Relaxed crystal structures

K3AgSnS4 (P2/c), relaxed in r2SCAN:
{"group": "P2/n", "cell": {"a": 7.431, "b": 6.667, "c": 11.525, "beta": 104.63}, "sites": [["Sn", "2e", 0.25, -0.037, 0.25], ["Ag", "2e", 0.25, 0.4626, 0.25], ["K", "2f", 0.75, 0.0618, 0.25], ["K", "4g", 0.7086, 0.588, 0.4343], ["S", "4g", 0.4582, 0.1908, 0.3811], ["S", "4g", 0.0656, 0.737, 0.3395]]}

K3AgSnS4 (P21), relaxed in r2SCAN:
{"group": "P2_1", "cell": {"a": 6.853, "b": 12.552, "c": 6.629, "beta": 112.43}, "sites": [["Sn", "2a", 0.9073, 0.125, 0.9091], ["Ag", "2a", 0.9036, 0.3663, 0.9681], ["S", "2a", 0.2102, 0.0534, 0.2015], ["S", "2a", 0.753, 0.9555, 0.743], ["S", "2a", 0.6352, 0.2236, -0.0277], ["S", "2a", 0.9978, 0.2363, 0.6666], ["K", "2a", 0.5128, 0.2455, 0.3868], ["K", "2a", 0.6938, 0.935, 0.2355], ["K", "2a", 0.7113, 0.5408, 0.2975]]}

K2Au2SnS4 (Fddd), relaxed in r2SCAN:
{"group": "Fddd", "origin": 1, "cell": {"a": 6.005, "b": 13.784, "c": 23.651}, "sites": [["Sn", "8a", 0, 0, 0], ["Au", "16g", 0, 0, 0.5681], ["K", "16g", 0, 0, 0.1796], ["S", "32h", 0.7942, 0.1084, 0.0616]]}

NaSnN (P63mc), relaxed in r2SCAN:
{"group": "P6_3mc", "cell": {"a": 3.331, "c": 10.879}, "sites": [["Na", "2b", "1/3", "2/3", 0], ["N", "2b", "2/3", "1/3", 0.1453], ["Sn", "2a", 0, 0, 0.2432]]}

Na2Ag2SnO4 (C2/m), relaxed in r2SCAN:
{"group": "I2/m", "cell": {"a": 7.93, "b": 3.305, "c": 10.535, "beta": 96.76}, "sites": [["Sn", "2a", 0, 0, 0], ["O", "4i", 0.9162, 0, 0.1773], ["O", "4i", 0.1659, 0.5, 0.0474], ["Ag", "4i", 0.1307, 0, 0.3096], ["Na", "4i", 0.7246, 0.5, 0.1393]]}

K3TaSnAs4 (P21), relaxed in r2SCAN:
{"group": "P2_1", "cell": {"a": 7.798, "b": 11.794, "c": 7.091, "beta": 113.04}, "sites": [["Sn", "2a", 0.9475, 0.122, 1.019], ["Ta", "2a", 0.934, 0.3701, 0.9028], ["As", "2a", 0.2519, 0.0289, 0.3091], ["As", "2a", 0.7467, 0.9414, 0.8839], ["As", "2a", 0.7664, 0.2866, 1.1088], ["As", "2a", -0.0142, 0.2165, 0.6955], ["K", "2a", 0.5364, 0.2623, 0.4396], ["K", "2a", 0.8856, 0.9559, 0.4838], ["K", "2a", 0.6089, 0.582, 0.1066]]}

Cs3TaSnAs4 (C2/m), relaxed in r2SCAN:
{"group": "C2/m", "cell": {"a": 8.574, "b": 28.277, "c": 6.32, "beta": 91.2}, "sites": [["Sn", "4g", 0, 0.1272, 0], ["Ta", "4h", 0, 0.1281, 0.5], ["As", "8j", 0.1697, 0.1778, 0.7384], ["As", "8j", 0.8364, 0.0771, 0.7276], ["Cs", "8j", 0.6308, 0.1921, 0.7543], ["Cs", "4i", 0.2049, 0, 0.7713]]}

Cs3TaSnAs4 (C222), relaxed in r2SCAN:
{"group": "C222", "cell": {"a": 8.33, "b": 14.247, "c": 6.175}, "sites": [["Sn", "2a", 0, 0, 0], ["Ta", "2d", 0, 0, 0.5], ["As", "8l", 0.1652, 0.1057, 0.2672], ["Cs", "4k", 0.25, 0.25, 0.7496], ["Cs", "2b", 0.5, 0, 0]]}

Cs3TaSnSb4 (P21), relaxed in r2SCAN:
{"group": "P2_1", "cell": {"a": 9.179, "b": 12.678, "c": 7.868, "beta": 115.79}, "sites": [["Sn", "2a", 0.961, 0.122, 0.0094], ["Ta", "2a", 0.9539, 0.3697, 0.9331], ["Sb", "2a", 0.237, 0.0204, 0.298], ["Sb", "2a", 0.7501, 0.9505, 0.8454], ["Sb", "2a", 0.8007, 0.2782, 0.1249], ["Sb", "2a", 1.0032, 0.2269, 0.714], ["Cs", "2a", 0.5404, 0.2508, 0.5056], ["Cs", "2a", 0.8564, 0.9789, 0.4217], ["Cs", "2a", 0.6135, 0.5641, 0.1026]]}

Cs3TaSnP4 (Cmm2), relaxed in r2SCAN:
{"group": "Cmm2", "cell": {"a": 8.147, "b": 14.101, "c": 5.974}, "sites": [["Sn", "2a", 0, 0, 0], ["Ta", "2a", 0, 0, 0.4979], ["P", "4d", 0.2392, 0, 0.733], ["P", "4e", 0, 0.1395, 0.2672], ["Cs", "2b", 0, 0.5, 0.2413], ["Cs", "4c", 0.25, 0.25, 0.773]]}

K3VSnAs4 (P21), relaxed in r2SCAN:
{"group": "P2_1", "cell": {"a": 7.768, "b": 11.482, "c": 6.943, "beta": 112.58}, "sites": [["Sn", "2a", 0.9492, 0.122, 0.0245], ["V", "2a", 0.9332, 0.3692, 0.8943], ["As", "2a", 0.248, 0.0233, 0.3128], ["As", "2a", 0.7557, 0.9332, 0.905], ["As", "2a", 0.7675, 0.2946, 0.0993], ["As", "2a", 0.9825, 0.2188, 0.6937], ["K", "2a", 0.537, 0.2636, 0.4471], ["K", "2a", 0.8841, 0.953, 0.4884], ["K", "2a", 0.6083, 0.5808, 0.1056]]}
